Relaxed structures from a DFT study of an adlayer of NH2 on Mo(110)

They can include metastable forms and reference structures, such as a clean host or a free molecule. Learned potentials proposed many of the starting structures, and made any amorphous part.

A slab (H16Mo64N8), relaxed in rev-vdW-DF2 with the first 32 atoms held:
88
Lattice="10.9074 0 0 -3.6358 10.2836 0 0 0 22.5" pbc="T T F"
Mo 0 0 6
Mo 2.727 0 6
Mo 5.454 0 6
Mo 8.181 0 6
Mo -0.909 2.571 6
Mo 1.818 2.571 6
Mo 4.545 2.571 6
Mo 7.272 2.571 6
Mo -1.818 5.142 6
Mo 0.909 5.142 6
Mo 3.636 5.142 6
Mo 6.363 5.142 6
Mo -2.727 7.713 6
Mo 0 7.713 6
Mo 2.727 7.713 6
Mo 5.454 7.713 6
Mo 0.909 1.285 8.226
Mo 3.636 1.285 8.226
Mo 6.363 1.285 8.226
Mo 9.089 1.285 8.226
Mo 0 3.856 8.226
Mo 2.727 3.856 8.226
Mo 5.454 3.856 8.226
Mo 8.181 3.856 8.226
Mo -0.909 6.427 8.226
Mo 1.818 6.427 8.226
Mo 4.545 6.427 8.226
Mo 7.272 6.427 8.226
Mo -1.818 8.998 8.226
Mo 0.909 8.998 8.226
Mo 3.636 8.998 8.226
Mo 6.363 8.998 8.226
Mo 2.727 0 10.465
Mo 5.452 -0.001 10.465
Mo 8.181 0.001 10.465
Mo 10.905 -0.001 10.465
Mo -0.909 2.571 10.465
Mo 1.816 2.571 10.465
Mo 4.545 2.572 10.465
Mo 7.27 2.57 10.465
Mo 0.909 5.142 10.465
Mo 3.634 5.141 10.465
Mo 6.363 5.142 10.465
Mo 9.087 5.141 10.465
Mo -2.727 7.713 10.465
Mo -0.002 7.712 10.465
Mo 2.727 7.713 10.465
Mo 5.452 7.712 10.465
Mo 0.932 1.198 12.647
Mo 6.384 1.198 12.649
Mo 3.609 1.374 12.647
Mo 9.063 1.374 12.648
Mo 2.748 3.769 12.649
Mo 8.203 3.769 12.648
Mo -0.027 3.945 12.647
Mo 5.428 3.945 12.648
Mo -0.888 6.339 12.649
Mo 4.567 6.34 12.648
Mo 1.792 6.516 12.648
Mo 7.245 6.516 12.647
Mo 0.931 8.91 12.648
Mo 6.384 8.91 12.649
Mo -1.844 9.087 12.648
Mo 3.609 9.087 12.648
N -0.455 1.286 14.338
N 4.994 1.288 14.34
N 1.359 3.859 14.339
N 6.817 3.857 14.34
N 3.181 6.428 14.34
N 8.63 6.429 14.339
N -0.455 8.998 14.339
N 4.994 9 14.34
H 5.053 0.456 14.937
H 10.519 0.451 14.931
H -0.513 2.116 14.938
H 4.931 2.121 14.935
H 1.418 3.026 14.935
H 6.882 3.022 14.932
H 1.294 4.691 14.934
H 6.759 4.687 14.939
H 3.245 5.592 14.931
H 8.689 5.597 14.936
H -2.341 7.262 14.934
H 3.124 7.258 14.939
H -0.39 8.163 14.931
H 5.053 8.169 14.937
H -0.513 9.829 14.939
H 4.931 9.834 14.934

A slab (H16Mo64N8), relaxed in rev-vdW-DF2 with the first 32 atoms held:
88
Lattice="10.9074 0 0 -3.6358 10.2836 0 0 0 22.5" pbc="T T F"
Mo 0 0 6
Mo 2.727 0 6
Mo 5.454 0 6
Mo 8.181 0 6
Mo -0.909 2.571 6
Mo 1.818 2.571 6
Mo 4.545 2.571 6
Mo 7.272 2.571 6
Mo -1.818 5.142 6
Mo 0.909 5.142 6
Mo 3.636 5.142 6
Mo 6.363 5.142 6
Mo -2.727 7.713 6
Mo 0 7.713 6
Mo 2.727 7.713 6
Mo 5.454 7.713 6
Mo 0.909 1.285 8.226
Mo 3.636 1.285 8.226
Mo 6.363 1.285 8.226
Mo 9.089 1.285 8.226
Mo 0 3.856 8.226
Mo 2.727 3.856 8.226
Mo 5.454 3.856 8.226
Mo 8.181 3.856 8.226
Mo -0.909 6.427 8.226
Mo 1.818 6.427 8.226
Mo 4.545 6.427 8.226
Mo 7.272 6.427 8.226
Mo -1.818 8.998 8.226
Mo 0.909 8.998 8.226
Mo 3.636 8.998 8.226
Mo 6.363 8.998 8.226
Mo 4.549 2.566 10.445
Mo 3.644 5.146 10.449
Mo -0.908 10.277 10.444
Mo 0.002 0.009 10.462
Mo 8.18 0.005 10.471
Mo 1.796 2.59 10.462
Mo 7.267 2.572 10.477
Mo 9.986 2.571 10.48
Mo -1.808 5.123 10.482
Mo 0.914 5.131 10.493
Mo 6.356 5.135 10.462
Mo -0.007 7.706 10.452
Mo 2.734 7.721 10.458
Mo 5.459 7.723 10.462
Mo 8.176 7.707 10.461
Mo 1.827 10.28 10.46
Mo 3.72 1.316 12.539
Mo 0.819 1.239 12.641
Mo 2.686 3.756 12.638
Mo 1.799 6.361 12.605
Mo 4.417 6.364 12.649
Mo 7.385 6.472 12.646
Mo -0.894 6.57 12.643
Mo -1.686 9.061 12.63
Mo 0.947 9.113 12.639
Mo 9.094 1.151 12.655
Mo 6.363 1.409 12.662
Mo 5.511 3.88 12.682
Mo 8.15 4.003 12.659
Mo 3.635 8.864 12.651
Mo 6.24 8.957 12.656
Mo 0.005 3.731 12.778
N 0.453 6.481 14.348
N 1.455 0.04 14.356
N 7.729 1.276 14.353
N 1.534 3.596 14.43
N 9.419 3.889 14.386
N 4.922 5.125 14.373
N 6.82 7.712 14.352
N 2.285 9 14.36
H 2.27 0.278 14.929
H 7.762 0.442 14.947
H 7.682 2.111 14.945
H 1.595 2.712 14.94
H 0.401 7.341 14.903
H 6.025 7.46 14.948
H 7.619 7.962 14.944
H 9.468 3.061 14.989
H -1.497 4.725 14.979
H 4.145 4.821 14.966
H 5.732 5.33 14.968
H 0.37 5.687 14.99
H 2.315 8.163 14.952
H 2.259 9.834 14.955
H -2.966 10.088 14.973
H 1.535 4.35 15.125

A slab (H16Mo64N8), relaxed in rev-vdW-DF2 with the first 32 atoms held:
88
Lattice="10.9074 0 0 -3.6358 10.2836 0 0 0 22.5" pbc="T T F"
Mo 0 0 6
Mo 2.727 0 6
Mo 5.454 0 6
Mo 8.181 0 6
Mo -0.909 2.571 6
Mo 1.818 2.571 6
Mo 4.545 2.571 6
Mo 7.272 2.571 6
Mo -1.818 5.142 6
Mo 0.909 5.142 6
Mo 3.636 5.142 6
Mo 6.363 5.142 6
Mo -2.727 7.713 6
Mo 0 7.713 6
Mo 2.727 7.713 6
Mo 5.454 7.713 6
Mo 0.909 1.285 8.226
Mo 3.636 1.285 8.226
Mo 6.363 1.285 8.226
Mo 9.089 1.285 8.226
Mo 0 3.856 8.226
Mo 2.727 3.856 8.226
Mo 5.454 3.856 8.226
Mo 8.181 3.856 8.226
Mo -0.909 6.427 8.226
Mo 1.818 6.427 8.226
Mo 4.545 6.427 8.226
Mo 7.272 6.427 8.226
Mo -1.818 8.998 8.226
Mo 0.909 8.998 8.226
Mo 3.636 8.998 8.226
Mo 6.363 8.998 8.226
Mo 2.707 0.012 10.442
Mo 1.814 2.575 10.446
Mo -0.007 7.711 10.444
Mo 2.758 7.702 10.449
Mo 8.171 7.699 10.45
Mo 0.01 0.011 10.455
Mo 5.446 0.016 10.459
Mo 8.174 0.022 10.464
Mo 4.569 2.549 10.473
Mo -0.899 2.576 10.476
Mo 7.284 2.561 10.479
Mo 0.906 5.149 10.464
Mo 3.639 5.132 10.456
Mo 6.336 5.14 10.486
Mo 9.091 5.133 10.469
Mo 5.446 7.714 10.495
Mo 2.657 3.828 12.547
Mo 0.923 9.019 12.497
Mo 3.665 1.363 12.639
Mo 5.557 3.877 12.649
Mo 1.79 6.348 12.635
Mo -0.901 6.569 12.637
Mo 3.538 8.938 12.639
Mo 6.316 8.967 12.602
Mo -1.723 9.075 12.631
Mo 9.115 1.138 12.653
Mo 0.859 1.27 12.682
Mo 0.011 3.736 12.662
Mo 8.17 3.977 12.652
Mo 7.406 6.474 12.651
Mo 6.361 1.299 12.793
Mo 4.408 6.383 12.786
N -1.364 3.873 14.348
N 6.875 7.729 14.345
N 1.452 0.025 14.374
N 7.863 1.194 14.398
N 4.859 1.344 14.424
N 4.98 4.986 14.398
N 0.456 6.508 14.361
N 3.818 7.803 14.43
H 9.595 3.04 14.943
H -1.397 4.709 14.941
H 0.409 7.351 14.942
H 7.704 7.974 14.896
H 2.231 0.327 14.964
H 7.849 0.364 14.999
H 4.953 0.521 15.029
H 7.771 2.025 14.993
H 4.838 2.179 15.017
H 4.176 4.741 14.986
H 5.765 5.232 15.011
H 0.497 5.684 14.971
H 6.164 7.372 14.991
H 2.978 7.551 14.956
H -2.996 10.114 14.972
H 4.538 8.063 15.112

A slab (H18Mo64N9), relaxed in rev-vdW-DF2 with the first 32 atoms held:
91
Lattice="10.9074 0 0 -3.6358 10.2836 0 0 0 22.5" pbc="T T F"
Mo 0 0 6
Mo 2.727 0 6
Mo 5.454 0 6
Mo 8.181 0 6
Mo -0.909 2.571 6
Mo 1.818 2.571 6
Mo 4.545 2.571 6
Mo 7.272 2.571 6
Mo -1.818 5.142 6
Mo 0.909 5.142 6
Mo 3.636 5.142 6
Mo 6.363 5.142 6
Mo -2.727 7.713 6
Mo 0 7.713 6
Mo 2.727 7.713 6
Mo 5.454 7.713 6
Mo 0.909 1.285 8.226
Mo 3.636 1.285 8.226
Mo 6.363 1.285 8.226
Mo 9.089 1.285 8.226
Mo 0 3.856 8.226
Mo 2.727 3.856 8.226
Mo 5.454 3.856 8.226
Mo 8.181 3.856 8.226
Mo -0.909 6.427 8.226
Mo 1.818 6.427 8.226
Mo 4.545 6.427 8.226
Mo 7.272 6.427 8.226
Mo -1.818 8.998 8.226
Mo 0.909 8.998 8.226
Mo 3.636 8.998 8.226
Mo 6.363 8.998 8.226
Mo 3.645 5.153 10.431
Mo -0.008 7.703 10.448
Mo 2.735 7.723 10.448
Mo -0.918 10.272 10.431
Mo -0.001 0.01 10.459
Mo 5.448 0.009 10.484
Mo 8.168 0.019 10.481
Mo 1.808 2.584 10.458
Mo 4.555 2.558 10.458
Mo 7.281 2.569 10.476
Mo 9.989 2.573 10.476
Mo -1.806 5.123 10.481
Mo 0.915 5.133 10.484
Mo 6.364 5.132 10.459
Mo 5.46 7.724 10.46
Mo 8.175 7.702 10.46
Mo 0.845 1.234 12.631
Mo 3.696 1.348 12.62
Mo 2.666 3.794 12.62
Mo 5.518 3.909 12.631
Mo 1.793 6.356 12.603
Mo 4.424 6.367 12.629
Mo 7.391 6.473 12.649
Mo -0.893 6.562 12.641
Mo 3.62 8.863 12.641
Mo 6.243 8.952 12.649
Mo -1.697 9.059 12.629
Mo 0.933 9.069 12.604
Mo 9.104 1.152 12.655
Mo 8.167 3.99 12.655
Mo 6.354 1.409 12.779
Mo 0.009 3.733 12.778
N 1.449 0.028 14.36
N 7.841 1.25 14.39
N 4.81 1.55 14.435
N 1.553 3.592 14.435
N 9.43 3.893 14.39
N 4.914 5.114 14.36
N 0.454 6.471 14.352
N 6.817 7.713 14.354
N 2.273 8.955 14.352
H 2.255 0.269 14.945
H 4.75 2.442 14.933
H 1.613 2.7 14.933
H 4.107 4.873 14.945
H 0.401 7.331 14.908
H 6.021 7.457 14.947
H 7.612 7.969 14.948
H 2.326 8.095 14.908
H 7.857 0.412 14.981
H 7.774 2.077 14.992
H 9.497 3.066 14.993
H -1.494 4.731 14.981
H 5.715 5.328 14.964
H 0.359 5.676 14.99
H 2.368 9.75 14.99
H -2.989 10.098 14.963
H 4.816 0.807 15.143
H 1.547 4.335 15.142

A slab (H18Mo64N9), relaxed in rev-vdW-DF2 with the first 32 atoms held:
91
Lattice="10.9074 0 0 -3.6358 10.2836 0 0 0 22.5" pbc="T T F"
Mo 0 0 6
Mo 2.727 0 6
Mo 5.454 0 6
Mo 8.181 0 6
Mo -0.909 2.571 6
Mo 1.818 2.571 6
Mo 4.545 2.571 6
Mo 7.272 2.571 6
Mo -1.818 5.142 6
Mo 0.909 5.142 6
Mo 3.636 5.142 6
Mo 6.363 5.142 6
Mo -2.727 7.713 6
Mo 0 7.713 6
Mo 2.727 7.713 6
Mo 5.454 7.713 6
Mo 0.909 1.285 8.226
Mo 3.636 1.285 8.226
Mo 6.363 1.285 8.226
Mo 9.089 1.285 8.226
Mo 0 3.856 8.226
Mo 2.727 3.856 8.226
Mo 5.454 3.856 8.226
Mo 8.181 3.856 8.226
Mo -0.909 6.427 8.226
Mo 1.818 6.427 8.226
Mo 4.545 6.427 8.226
Mo 7.272 6.427 8.226
Mo -1.818 8.998 8.226
Mo 0.909 8.998 8.226
Mo 3.636 8.998 8.226
Mo 6.363 8.998 8.226
Mo 2.705 0.005 10.424
Mo 3.649 5.137 10.444
Mo -0.008 7.708 10.436
Mo 2.76 7.708 10.443
Mo 8.171 7.698 10.449
Mo 0.003 0.015 10.453
Mo 5.445 0.013 10.451
Mo 8.17 0.022 10.464
Mo 1.807 2.584 10.46
Mo 4.557 2.558 10.467
Mo 7.281 2.558 10.476
Mo 9.994 2.576 10.472
Mo -1.805 5.118 10.479
Mo 0.922 5.135 10.485
Mo 6.34 5.141 10.48
Mo 5.448 7.72 10.49
Mo 0.919 9.028 12.497
Mo 9.099 1.149 12.649
Mo 0.849 1.243 12.636
Mo 3.679 1.329 12.616
Mo 2.68 3.791 12.628
Mo 5.53 3.882 12.638
Mo 8.158 3.978 12.649
Mo 1.8 6.392 12.598
Mo 7.402 6.481 12.646
Mo -0.887 6.568 12.628
Mo 3.538 8.941 12.637
Mo 6.308 8.967 12.605
Mo -1.725 9.076 12.62
Mo 6.355 1.294 12.792
Mo 0.021 3.737 12.782
Mo 4.426 6.386 12.779
N 6.877 7.731 14.348
N 1.46 0.044 14.367
N 7.851 1.19 14.402
N 4.841 1.365 14.425
N 1.555 3.639 14.442
N 9.426 3.887 14.383
N 4.976 4.986 14.397
N 0.472 6.566 14.351
N 3.813 7.793 14.424
H 2.267 0.292 14.947
H 0.398 7.44 14.884
H 2.967 7.545 14.944
H 7.708 7.975 14.896
H 7.839 0.359 15
H 4.948 0.556 15.047
H 7.742 2.021 14.995
H 4.819 2.215 14.997
H 1.604 2.755 14.957
H 9.487 3.059 14.985
H -1.493 4.724 14.974
H 4.172 4.747 14.988
H 5.771 5.217 15.004
H 0.394 5.791 15.018
H 6.168 7.371 14.995
H -2.978 10.118 14.973
H 1.539 4.395 15.136
H 4.529 8.056 15.11

A slab (H18Mo64N9), relaxed in rev-vdW-DF2 with the first 32 atoms held:
91
Lattice="10.9074 0 0 -3.6358 10.2836 0 0 0 22.5" pbc="T T F"
Mo 0 0 6
Mo 2.727 0 6
Mo 5.454 0 6
Mo 8.181 0 6
Mo -0.909 2.571 6
Mo 1.818 2.571 6
Mo 4.545 2.571 6
Mo 7.272 2.571 6
Mo -1.818 5.142 6
Mo 0.909 5.142 6
Mo 3.636 5.142 6
Mo 6.363 5.142 6
Mo -2.727 7.713 6
Mo 0 7.713 6
Mo 2.727 7.713 6
Mo 5.454 7.713 6
Mo 0.909 1.285 8.226
Mo 3.636 1.285 8.226
Mo 6.363 1.285 8.226
Mo 9.089 1.285 8.226
Mo 0 3.856 8.226
Mo 2.727 3.856 8.226
Mo 5.454 3.856 8.226
Mo 8.181 3.856 8.226
Mo -0.909 6.427 8.226
Mo 1.818 6.427 8.226
Mo 4.545 6.427 8.226
Mo 7.272 6.427 8.226
Mo -1.818 8.998 8.226
Mo 0.909 8.998 8.226
Mo 3.636 8.998 8.226
Mo 6.363 8.998 8.226
Mo 7.27 2.567 10.448
Mo -0.912 10.268 10.437
Mo -0.003 0.011 10.464
Mo 8.184 0.002 10.461
Mo 1.812 2.59 10.511
Mo 4.535 2.57 10.458
Mo 9.994 2.574 10.458
Mo -1.813 5.13 10.461
Mo 0.93 5.125 10.513
Mo 3.634 5.142 10.47
Mo 6.357 5.14 10.456
Mo -0.002 7.705 10.457
Mo 2.732 7.715 10.463
Mo 5.455 7.723 10.465
Mo 8.176 7.708 10.46
Mo 1.817 10.277 10.45
Mo 0.799 1.221 12.628
Mo 9.085 1.17 12.647
Mo 3.777 1.303 12.607
Mo 6.416 1.41 12.621
Mo 5.555 3.924 12.618
Mo 8.165 3.991 12.62
Mo 1.817 6.343 12.633
Mo 7.393 6.499 12.636
Mo -0.895 6.576 12.639
Mo -1.699 9.072 12.625
Mo 0.935 9.13 12.635
Mo 4.42 6.377 12.657
Mo 3.633 8.869 12.652
Mo 6.24 8.956 12.654
Mo 2.677 3.733 12.826
Mo -0.06 3.765 12.763
N 1.406 0.032 14.356
N 7.726 1.29 14.358
N 3.645 2.46 14.393
N 1.277 3.708 14.445
N 9.348 3.907 14.381
N 5.059 5.178 14.353
N 0.433 6.566 14.356
N 6.843 7.732 14.356
N 2.277 9.03 14.354
H 4.553 2.701 14.805
H 2.222 0.254 14.936
H 7.689 2.128 14.945
H 5.878 5.433 14.913
H 0.385 7.455 14.862
H 7.643 7.992 14.942
H 2.254 9.871 14.939
H 7.756 0.456 14.952
H 1.244 2.854 15.012
H 9.427 3.084 14.988
H -1.552 4.749 14.966
H 4.298 4.896 14.98
H 0.291 5.818 15.042
H 6.05 7.482 14.957
H 2.305 8.2 14.956
H -3.017 10.061 14.961
H 1.315 4.491 15.105
H 3.014 2.218 15.167

A slab (H18Mo64N9), relaxed in rev-vdW-DF2 with the first 32 atoms held:
91
Lattice="10.9074 0 0 -3.6358 10.2836 0 0 0 22.5" pbc="T T F"
Mo 0 0 6
Mo 2.727 0 6
Mo 5.454 0 6
Mo 8.181 0 6
Mo -0.909 2.571 6
Mo 1.818 2.571 6
Mo 4.545 2.571 6
Mo 7.272 2.571 6
Mo -1.818 5.142 6
Mo 0.909 5.142 6
Mo 3.636 5.142 6
Mo 6.363 5.142 6
Mo -2.727 7.713 6
Mo 0 7.713 6
Mo 2.727 7.713 6
Mo 5.454 7.713 6
Mo 0.909 1.285 8.226
Mo 3.636 1.285 8.226
Mo 6.363 1.285 8.226
Mo 9.089 1.285 8.226
Mo 0 3.856 8.226
Mo 2.727 3.856 8.226
Mo 5.454 3.856 8.226
Mo 8.181 3.856 8.226
Mo -0.909 6.427 8.226
Mo 1.818 6.427 8.226
Mo 4.545 6.427 8.226
Mo 7.272 6.427 8.226
Mo -1.818 8.998 8.226
Mo 0.909 8.998 8.226
Mo 3.636 8.998 8.226
Mo 6.363 8.998 8.226
Mo 0.003 0.007 10.447
Mo 8.178 7.706 10.448
Mo 8.19 0.008 10.454
Mo -0.905 2.578 10.461
Mo 1.819 2.573 10.458
Mo 4.544 2.567 10.451
Mo 7.274 2.566 10.461
Mo 0.907 5.147 10.461
Mo 3.636 5.146 10.451
Mo 6.362 5.14 10.458
Mo 9.086 5.135 10.461
Mo -0.009 7.705 10.454
Mo 2.711 7.732 10.505
Mo 5.44 7.728 10.465
Mo -0.895 10.269 10.465
Mo 1.834 10.264 10.505
Mo 0.921 1.208 12.632
Mo 6.394 1.234 12.627
Mo 3.615 1.383 12.627
Mo 9.069 1.356 12.646
Mo 2.736 3.778 12.62
Mo 8.206 3.766 12.644
Mo -0.026 3.947 12.644
Mo 5.444 3.935 12.62
Mo 4.566 6.33 12.627
Mo -0.888 6.357 12.646
Mo 1.787 6.479 12.627
Mo 7.259 6.505 12.632
Mo 6.396 8.917 12.621
Mo -1.851 9.079 12.621
Mo 0.9 8.944 12.793
Mo 3.645 9.053 12.794
N -0.449 1.284 14.336
N 4.962 1.457 14.328
N 1.361 3.83 14.33
N 6.82 3.883 14.33
N 3.219 6.256 14.328
N 8.63 6.429 14.336
N -0.637 9.031 14.381
N 5.182 8.966 14.382
N 2.272 8.998 14.462
H 4.879 2.353 14.82
H 3.302 5.359 14.819
H 10.537 0.449 14.927
H -0.513 2.116 14.932
H 1.415 2.991 14.917
H 6.878 3.054 14.931
H 1.302 4.659 14.932
H 6.765 4.722 14.917
H 8.693 5.596 14.932
H -2.356 7.264 14.927
H 4.829 0.717 15.027
H 3.352 6.995 15.027
H 5.222 8.124 14.966
H -0.552 8.212 14.993
H 5.097 9.784 14.994
H -0.678 9.872 14.966
H 2.203 8.182 15.076
H 2.342 9.813 15.077

A slab (H20Mo64N10), relaxed in rev-vdW-DF2 with the first 32 atoms held:
94
Lattice="10.9074 0 0 -3.6358 10.2836 0 0 0 22.5" pbc="T T F"
Mo 0 0 6
Mo 2.727 0 6
Mo 5.454 0 6
Mo 8.181 0 6
Mo -0.909 2.571 6
Mo 1.818 2.571 6
Mo 4.545 2.571 6
Mo 7.272 2.571 6
Mo -1.818 5.142 6
Mo 0.909 5.142 6
Mo 3.636 5.142 6
Mo 6.363 5.142 6
Mo -2.727 7.713 6
Mo 0 7.713 6
Mo 2.727 7.713 6
Mo 5.454 7.713 6
Mo 0.909 1.285 8.226
Mo 3.636 1.285 8.226
Mo 6.363 1.285 8.226
Mo 9.089 1.285 8.226
Mo 0 3.856 8.226
Mo 2.727 3.856 8.226
Mo 5.454 3.856 8.226
Mo 8.181 3.856 8.226
Mo -0.909 6.427 8.226
Mo 1.818 6.427 8.226
Mo 4.545 6.427 8.226
Mo 7.272 6.427 8.226
Mo -1.818 8.998 8.226
Mo 0.909 8.998 8.226
Mo 3.636 8.998 8.226
Mo 6.363 8.998 8.226
Mo 0.01 0.019 10.422
Mo 6.353 5.123 10.422
Mo 3.645 5.161 10.422
Mo -0.918 10.265 10.422
Mo 8.172 0.006 10.496
Mo 4.548 2.549 10.454
Mo 1.815 2.593 10.454
Mo 7.278 2.562 10.462
Mo 9.992 2.58 10.462
Mo -1.809 5.136 10.496
Mo 0.9 5.149 10.496
Mo 0.006 7.704 10.461
Mo 2.72 7.722 10.462
Mo 5.451 7.735 10.454
Mo 8.183 7.691 10.455
Mo 1.827 10.277 10.496
Mo 0.857 1.224 12.608
Mo 9.089 1.205 12.613
Mo 3.698 1.331 12.624
Mo 2.664 3.81 12.624
Mo 5.506 3.918 12.607
Mo 8.182 3.937 12.614
Mo 1.816 6.348 12.614
Mo 4.493 6.366 12.607
Mo 7.334 6.473 12.624
Mo 6.3 8.953 12.624
Mo -1.766 9.059 12.608
Mo 0.91 9.078 12.614
Mo 6.368 1.411 12.763
Mo -0.006 3.732 12.764
Mo -0.904 6.552 12.764
Mo 3.63 8.874 12.764
N 1.364 -0.001 14.364
N 7.839 1.308 14.382
N 4.822 1.585 14.424
N 1.541 3.559 14.425
N 9.431 3.835 14.383
N 4.998 5.141 14.364
N 0.568 6.45 14.383
N 8.457 6.726 14.425
N 5.177 8.7 14.425
N 2.159 8.977 14.383
H 7.747 2.166 14.935
H 4.759 2.49 14.899
H 1.605 2.655 14.9
H 9.522 2.976 14.936
H 0.476 7.309 14.935
H -2.515 7.63 14.901
H 5.24 7.796 14.901
H 2.25 8.118 14.936
H 2.177 0.195 14.959
H 7.727 0.518 15.026
H -1.366 4.624 15.028
H 4.184 4.943 14.956
H 5.811 5.336 14.959
H 0.455 5.661 15.027
H 2.269 9.766 15.028
H -3.085 10.085 14.958
H 4.828 0.861 15.152
H 1.536 4.284 15.152
H 8.461 6.002 15.152
H 5.172 9.425 15.153

A slab (H20Mo64N10), relaxed in rev-vdW-DF2 with the first 32 atoms held:
94
Lattice="10.9074 0 0 -3.6358 10.2836 0 0 0 22.5" pbc="T T F"
Mo 0 0 6
Mo 2.727 0 6
Mo 5.454 0 6
Mo 8.181 0 6
Mo -0.909 2.571 6
Mo 1.818 2.571 6
Mo 4.545 2.571 6
Mo 7.272 2.571 6
Mo -1.818 5.142 6
Mo 0.909 5.142 6
Mo 3.636 5.142 6
Mo 6.363 5.142 6
Mo -2.727 7.713 6
Mo 0 7.713 6
Mo 2.727 7.713 6
Mo 5.454 7.713 6
Mo 0.909 1.285 8.226
Mo 3.636 1.285 8.226
Mo 6.363 1.285 8.226
Mo 9.089 1.285 8.226
Mo 0 3.856 8.226
Mo 2.727 3.856 8.226
Mo 5.454 3.856 8.226
Mo 8.181 3.856 8.226
Mo -0.909 6.427 8.226
Mo 1.818 6.427 8.226
Mo 4.545 6.427 8.226
Mo 7.272 6.427 8.226
Mo -1.818 8.998 8.226
Mo 0.909 8.998 8.226
Mo 3.636 8.998 8.226
Mo 6.363 8.998 8.226
Mo 1.806 2.587 10.448
Mo 4.548 2.553 10.434
Mo 6.375 5.125 10.448
Mo 3.633 5.16 10.435
Mo 5.464 7.732 10.428
Mo -0.919 10.265 10.428
Mo 0.003 0.013 10.453
Mo 8.173 0.028 10.458
Mo 7.276 2.579 10.508
Mo 9.975 2.591 10.49
Mo -1.794 5.121 10.49
Mo 0.904 5.134 10.508
Mo 0.007 7.684 10.458
Mo 2.734 7.715 10.461
Mo 8.178 7.699 10.453
Mo 1.81 10.282 10.462
Mo 0.844 1.236 12.622
Mo 9.092 1.152 12.642
Mo 3.681 1.341 12.594
Mo 2.727 3.766 12.608
Mo 5.453 3.945 12.608
Mo 4.499 6.371 12.594
Mo 7.336 6.477 12.622
Mo -0.912 6.56 12.643
Mo 3.601 8.932 12.603
Mo -1.695 9.043 12.624
Mo 6.24 8.952 12.624
Mo 0.942 9.064 12.604
Mo 6.358 1.319 12.72
Mo 1.821 6.394 12.72
Mo 0.033 3.719 12.79
Mo 8.148 3.993 12.789
N 1.435 0.014 14.35
N 7.847 1.215 14.378
N 4.812 1.5 14.391
N 1.588 3.576 14.415
N -1.364 3.855 14.42
N 6.593 4.136 14.415
N 3.367 6.213 14.39
N 0.333 6.496 14.379
N 6.744 7.697 14.35
N 2.272 8.998 14.357
H 2.237 0.255 14.941
H 7.89 0.357 14.936
H 4.727 2.405 14.865
H 1.637 2.689 14.923
H 6.544 5.024 14.922
H 3.451 5.308 14.865
H 0.289 7.354 14.938
H 5.94 7.457 14.94
H -3.003 10.074 14.949
H 7.859 2.008 15.027
H 9.582 3.024 15.021
H -1.401 4.686 15.022
H 0.321 5.702 15.027
H 7.545 7.921 14.95
H 2.191 8.178 14.963
H 2.353 9.819 14.962
H 4.768 0.764 15.105
H 6.63 3.389 15.119
H 1.552 4.324 15.118
H 3.413 6.949 15.104

A slab (H20Mo64N10), relaxed in rev-vdW-DF2 with the first 32 atoms held:
94
Lattice="10.9074 0 0 -3.6358 10.2836 0 0 0 22.5" pbc="T T F"
Mo 0 0 6
Mo 2.727 0 6
Mo 5.454 0 6
Mo 8.181 0 6
Mo -0.909 2.571 6
Mo 1.818 2.571 6
Mo 4.545 2.571 6
Mo 7.272 2.571 6
Mo -1.818 5.142 6
Mo 0.909 5.142 6
Mo 3.636 5.142 6
Mo 6.363 5.142 6
Mo -2.727 7.713 6
Mo 0 7.713 6
Mo 2.727 7.713 6
Mo 5.454 7.713 6
Mo 0.909 1.285 8.226
Mo 3.636 1.285 8.226
Mo 6.363 1.285 8.226
Mo 9.089 1.285 8.226
Mo 0 3.856 8.226
Mo 2.727 3.856 8.226
Mo 5.454 3.856 8.226
Mo 8.181 3.856 8.226
Mo -0.909 6.427 8.226
Mo 1.818 6.427 8.226
Mo 4.545 6.427 8.226
Mo 7.272 6.427 8.226
Mo -1.818 8.998 8.226
Mo 0.909 8.998 8.226
Mo 3.636 8.998 8.226
Mo 6.363 8.998 8.226
Mo 4.55 2.555 10.436
Mo 3.645 5.144 10.424
Mo 6.371 5.122 10.445
Mo 2.73 7.712 10.446
Mo 5.466 7.732 10.43
Mo -0.923 10.278 10.438
Mo 0.025 0.001 10.476
Mo 5.438 0 10.462
Mo 8.173 0.034 10.457
Mo 1.804 2.583 10.453
Mo 7.275 2.579 10.507
Mo 9.973 2.603 10.496
Mo -1.799 5.126 10.479
Mo 0.91 5.124 10.454
Mo -2.719 7.7 10.495
Mo -0.018 7.698 10.453
Mo 9.102 1.167 12.641
Mo 0.837 1.252 12.626
Mo 3.675 1.343 12.603
Mo 2.736 3.773 12.596
Mo 5.445 3.944 12.608
Mo 1.84 6.44 12.591
Mo 4.494 6.355 12.598
Mo -0.775 6.467 12.641
Mo 7.265 6.464 12.59
Mo 3.598 8.946 12.591
Mo 6.221 8.949 12.631
Mo 0.935 9.046 12.605
Mo 6.352 1.328 12.723
Mo 0.025 3.839 12.791
Mo 8.155 4.009 12.801
Mo -1.694 9.024 12.774
N 1.368 0.139 14.39
N 7.857 1.239 14.376
N 4.803 1.497 14.4
N 1.552 3.695 14.392
N -1.356 3.945 14.438
N 6.588 4.125 14.413
N 3.23 6.264 14.354
N -1.138 7.597 14.424
N 6.69 7.691 14.355
N 2.26 9.005 14.356
H 3.308 5.367 14.844
H 7.897 0.379 14.933
H 4.718 2.4 14.876
H 6.528 5.012 14.921
H 5.851 7.473 14.902
H 2.168 0.371 14.989
H 7.882 2.03 15.027
H 1.56 2.84 14.957
H 9.633 3.112 15.035
H 1.43 4.497 15.021
H -1.354 4.772 15.045
H 3.357 7.015 15.04
H -0.316 7.846 14.98
H 7.403 8.033 15.009
H 2.16 8.189 14.964
H 2.326 9.83 14.956
H -3.066 10.184 14.989
H 4.751 0.759 15.112
H 6.621 3.375 15.114
H -1.877 7.316 15.078
